Relaxed structures from a DFT study of RuAl (Pm-3m); under a constant hydrostatic pressure of 8 GPa, in tension along [100]

They can include metastable forms, forms that only their symmetry keeps from distorting, and reference structures, such as a clean host or a free molecule. Many lattices were held, and may come from another functional.

The crystal (RuAl), relaxed in r2SCAN with its tensile strain held at 1% and its other strains free, under a hydrostatic pressure of 8 GPa:
{"group": "P4/mmm", "cell": {"a": 2.938, "c": 2.977}, "sites": [["Al", "1d", 0.5, 0.5, 0.5], ["Ru", "1a", 0, 0, 0]]}

The crystal (RuAl), relaxed in r2SCAN with its tensile strain held at 2.5% and its other strains free, under a hydrostatic pressure of 8 GPa:
{"group": "P4/mmm", "cell": {"a": 2.925, "c": 3.021}, "sites": [["Al", "1d", 0.5, 0.5, 0.5], ["Ru", "1a", 0, 0, 0]]}

The crystal (RuAl), relaxed in r2SCAN with its tensile strain held at 5% and its other strains free, under a hydrostatic pressure of 8 GPa:
{"group": "P4/mmm", "cell": {"a": 2.903, "c": 3.095}, "sites": [["Al", "1d", 0.5, 0.5, 0.5], ["Ru", "1a", 0, 0, 0]]}

The crystal (RuAl), relaxed in r2SCAN with its tensile strain held at 7.5% and its other strains free, under a hydrostatic pressure of 8 GPa:
{"group": "P4/mmm", "cell": {"a": 2.883, "c": 3.169}, "sites": [["Al", "1d", 0.5, 0.5, 0.5], ["Ru", "1a", 0, 0, 0]]}

The crystal (RuAl), relaxed in r2SCAN with its tensile strain held at 10% and its other strains free, under a hydrostatic pressure of 8 GPa:
{"group": "P4/mmm", "cell": {"a": 2.863, "c": 3.243}, "sites": [["Al", "1d", 0.5, 0.5, 0.5], ["Ru", "1a", 0, 0, 0]]}

The crystal (RuAl), relaxed in r2SCAN with its tensile strain held at 12.5% and its other strains free, under a hydrostatic pressure of 8 GPa:
{"group": "P4/mmm", "cell": {"a": 2.845, "c": 3.316}, "sites": [["Al", "1d", 0.5, 0.5, 0.5], ["Ru", "1a", 0, 0, 0]]}

The crystal (RuAl), relaxed in r2SCAN with its tensile strain held at 15% and its other strains free, under a hydrostatic pressure of 8 GPa:
{"group": "P4/mmm", "cell": {"a": 2.827, "c": 3.39}, "sites": [["Al", "1d", 0.5, 0.5, 0.5], ["Ru", "1a", 0, 0, 0]]}

The crystal (RuAl), relaxed in r2SCAN with its tensile strain held at 17.5% and its other strains free, under a hydrostatic pressure of 8 GPa:
{"group": "P4/mmm", "cell": {"a": 2.804, "c": 3.464}, "sites": [["Al", "1d", 0.5, 0.5, 0.5], ["Ru", "1a", 0, 0, 0]]}

The crystal (RuAl), relaxed in r2SCAN with its tensile strain held at 20% and its other strains free, under a hydrostatic pressure of 8 GPa:
{"group": "P4/mmm", "cell": {"a": 2.774, "c": 3.537}, "sites": [["Al", "1d", 0.5, 0.5, 0.5], ["Ru", "1a", 0, 0, 0]]}

The crystal (RuAl), relaxed in r2SCAN with its tensile strain held at 18.75% and its other strains free, under a hydrostatic pressure of 8 GPa:
{"group": "P4/mmm", "cell": {"a": 2.789, "c": 3.5}, "sites": [["Al", "1d", 0.5, 0.5, 0.5], ["Ru", "1a", 0, 0, 0]]}

The crystal (RuAl), relaxed in r2SCAN with its tensile strain held at 18.12% and its other strains free, under a hydrostatic pressure of 8 GPa:
{"group": "P4/mmm", "cell": {"a": 2.797, "c": 3.482}, "sites": [["Al", "1d", 0.5, 0.5, 0.5], ["Ru", "1a", 0, 0, 0]]}

The crystal (RuAl), relaxed in r2SCAN with its tensile strain held at 16.34% and its other strains free, under a hydrostatic pressure of 8 GPa:
{"group": "P4/mmm", "cell": {"a": 2.816, "c": 3.429}, "sites": [["Al", "1d", 0.5, 0.5, 0.5], ["Ru", "1a", 0, 0, 0]]}

The crystal (RuAl), relaxed in PBEsol with its tensile strain held at 1% and its other strains free, under a hydrostatic pressure of 8 GPa:
{"group": "P4/mmm", "cell": {"a": 2.934, "c": 2.973}, "sites": [["Al", "1d", 0.5, 0.5, 0.5], ["Ru", "1a", 0, 0, 0]]}

The crystal (RuAl), relaxed in PBEsol with its tensile strain held at 2.5% and its other strains free, under a hydrostatic pressure of 8 GPa:
{"group": "P4/mmm", "cell": {"a": 2.92, "c": 3.017}, "sites": [["Al", "1d", 0.5, 0.5, 0.5], ["Ru", "1a", 0, 0, 0]]}

The crystal (RuAl), relaxed in PBEsol with its tensile strain held at 5% and its other strains free, under a hydrostatic pressure of 8 GPa:
{"group": "P4/mmm", "cell": {"a": 2.898, "c": 3.091}, "sites": [["Al", "1d", 0.5, 0.5, 0.5], ["Ru", "1a", 0, 0, 0]]}

The crystal (RuAl), relaxed in PBEsol with its tensile strain held at 7.5% and its other strains free, under a hydrostatic pressure of 8 GPa:
{"group": "P4/mmm", "cell": {"a": 2.877, "c": 3.164}, "sites": [["Al", "1d", 0.5, 0.5, 0.5], ["Ru", "1a", 0, 0, 0]]}

The crystal (RuAl), relaxed in PBEsol with its tensile strain held at 10% and its other strains free, under a hydrostatic pressure of 8 GPa:
{"group": "P4/mmm", "cell": {"a": 2.857, "c": 3.238}, "sites": [["Al", "1d", 0.5, 0.5, 0.5], ["Ru", "1a", 0, 0, 0]]}

The crystal (RuAl), relaxed in PBEsol with its tensile strain held at 12.5% and its other strains free, under a hydrostatic pressure of 8 GPa:
{"group": "P4/mmm", "cell": {"a": 2.837, "c": 3.311}, "sites": [["Al", "1d", 0.5, 0.5, 0.5], ["Ru", "1a", 0, 0, 0]]}

The crystal (RuAl), relaxed in PBEsol with its tensile strain held at 17.5% and its other strains free, under a hydrostatic pressure of 8 GPa:
{"group": "P4/mmm", "cell": {"a": 2.791, "c": 3.459}, "sites": [["Al", "1d", 0.5, 0.5, 0.5], ["Ru", "1a", 0, 0, 0]]}

The crystal (RuAl), relaxed in PBEsol with its tensile strain held at 16.25% and its other strains free, under a hydrostatic pressure of 8 GPa:
{"group": "P4/mmm", "cell": {"a": 2.805, "c": 3.422}, "sites": [["Al", "1d", 0.5, 0.5, 0.5], ["Ru", "1a", 0, 0, 0]]}

The crystal (RuAl), relaxed in PBEsol with its tensile strain held at 15% and its other strains free, under a hydrostatic pressure of 8 GPa:
{"group": "P4/mmm", "cell": {"a": 2.817, "c": 3.385}, "sites": [["Al", "1d", 0.5, 0.5, 0.5], ["Ru", "1a", 0, 0, 0]]}

The crystal (RuAl), relaxed in RPBE with its tensile strain held at 1% and its other strains free, under a hydrostatic pressure of 8 GPa:
{"group": "P4/mmm", "cell": {"a": 2.973, "c": 3.012}, "sites": [["Al", "1d", 0.5, 0.5, 0.5], ["Ru", "1a", 0, 0, 0]]}

The crystal (RuAl), relaxed in RPBE with its tensile strain held at 2.5% and its other strains free, under a hydrostatic pressure of 8 GPa:
{"group": "P4/mmm", "cell": {"a": 2.959, "c": 3.057}, "sites": [["Al", "1d", 0.5, 0.5, 0.5], ["Ru", "1a", 0, 0, 0]]}

The crystal (RuAl), relaxed in RPBE with its tensile strain held at 5% and its other strains free, under a hydrostatic pressure of 8 GPa:
{"group": "P4/mmm", "cell": {"a": 2.936, "c": 3.132}, "sites": [["Al", "1d", 0.5, 0.5, 0.5], ["Ru", "1a", 0, 0, 0]]}

The crystal (RuAl), relaxed in RPBE with its tensile strain held at 7.5% and its other strains free, under a hydrostatic pressure of 8 GPa:
{"group": "P4/mmm", "cell": {"a": 2.915, "c": 3.206}, "sites": [["Al", "1d", 0.5, 0.5, 0.5], ["Ru", "1a", 0, 0, 0]]}

The crystal (RuAl), relaxed in RPBE with its tensile strain held at 10% and its other strains free, under a hydrostatic pressure of 8 GPa:
{"group": "P4/mmm", "cell": {"a": 2.895, "c": 3.281}, "sites": [["Al", "1d", 0.5, 0.5, 0.5], ["Ru", "1a", 0, 0, 0]]}

The crystal (RuAl), relaxed in RPBE with its tensile strain held at 12.5% and its other strains free, under a hydrostatic pressure of 8 GPa:
{"group": "P4/mmm", "cell": {"a": 2.876, "c": 3.355}, "sites": [["Al", "1d", 0.5, 0.5, 0.5], ["Ru", "1a", 0, 0, 0]]}

The crystal (RuAl), relaxed in RPBE with its tensile strain held at 17.5% and its other strains free, under a hydrostatic pressure of 8 GPa:
{"group": "P4/mmm", "cell": {"a": 2.83, "c": 3.504}, "sites": [["Al", "1d", 0.5, 0.5, 0.5], ["Ru", "1a", 0, 0, 0]]}

The crystal (RuAl), relaxed in RPBE with its tensile strain held at 16.25% and its other strains free, under a hydrostatic pressure of 8 GPa:
{"group": "P4/mmm", "cell": {"a": 2.844, "c": 3.467}, "sites": [["Al", "1d", 0.5, 0.5, 0.5], ["Ru", "1a", 0, 0, 0]]}

The crystal (RuAl), relaxed in RPBE with its tensile strain held at 15% and its other strains free, under a hydrostatic pressure of 8 GPa:
{"group": "P4/mmm", "cell": {"a": 2.856, "c": 3.43}, "sites": [["Al", "1d", 0.5, 0.5, 0.5], ["Ru", "1a", 0, 0, 0]]}
